Orthorhombic Tl3In2P3S3 from first principles

This crystal was built from In5P3S3 (Pmm2; itself a constructed crystal) by replacing 60% of the In by Tl in an ordered pattern.

The geometry is from r2SCAN (our DFT code, 500 eV cutoff) under symmetry constraints. Single-point runs followed with the hybrid HSE06 (PySCF). Values from PBEsol (our DFT code) follow a separate relaxation.

Computing times, on virtual CPUs of a shared AMD EPYC server
Method | k-points | One run
r2SCAN (our DFT code) | 6×2×4 | 70 s on 1 CPU
r2SCAN (VASP) | 6×2×4 | not given
PBEsol (our DFT code) | 6×2×4 | 42 s on 1 CPU
MS1 (VASP) | 6×2×4 | not given
rSCAN (VASP) | 6×2×4 | not given
B1WC (VASP) | 3×1×2 | not given
HSE06 (PySCF) | 3×1×2 | not given
One run is the wall time to compute the 11-atom cell from scratch, at fixed geometry with those k-points, plus any analysis of its bands, orbitals and charges, which differs between methods.

Spin-orbit coupling is left out of the properties listed below, though the crystal holds Tl. The formation energy's elemental references include orthorhombic P and the S8 molecule.

The crystal is orthorhombic (Pmm2). Its primitive cell in extended XYZ format, in Å:
11
Lattice="4.1665 0 0 0 12.5163 0 0 0 5.8823" pbc="T T T"
P 2.083 0 1.555
P 0 2.142 4.423
P 0 10.374 4.423
S 0 6.258 4.457
S 2.083 4.258 1.653
S 2.083 8.258 1.653
Tl 0 0 0.013
Tl 0 4.273 0.037
Tl 0 8.243 0.037
In 2.083 2.138 2.957
In 2.083 10.378 2.957

Property | r2SCAN | HSE06 | PBEsol
Band gap (eV) | 0.38 | 0.77 | 0.05
Formation energy (eV/atom) | −0.195 | n/a | −0.075
Volume per atom (Å³) | 27.89 | n/a | 27.30
Harmonic-mean electron mass (m_e) | 0.078 | n/a | n/a
Harmonic-mean hole mass (m_e) | 0.51 | n/a | n/a

In r2SCAN the gap is direct; the valence edge is mainly S p. MS1 in the program VASP disagrees on the harmonic-mean hole mass, giving 0.20 m_e.

At 0 K, r2SCAN finds a vibration that is very soft or unstable. Its r2SCAN energy of mixing from In5P3S3 and Tl5P3S3 in the Pmm2 structure is +10 meV/atom.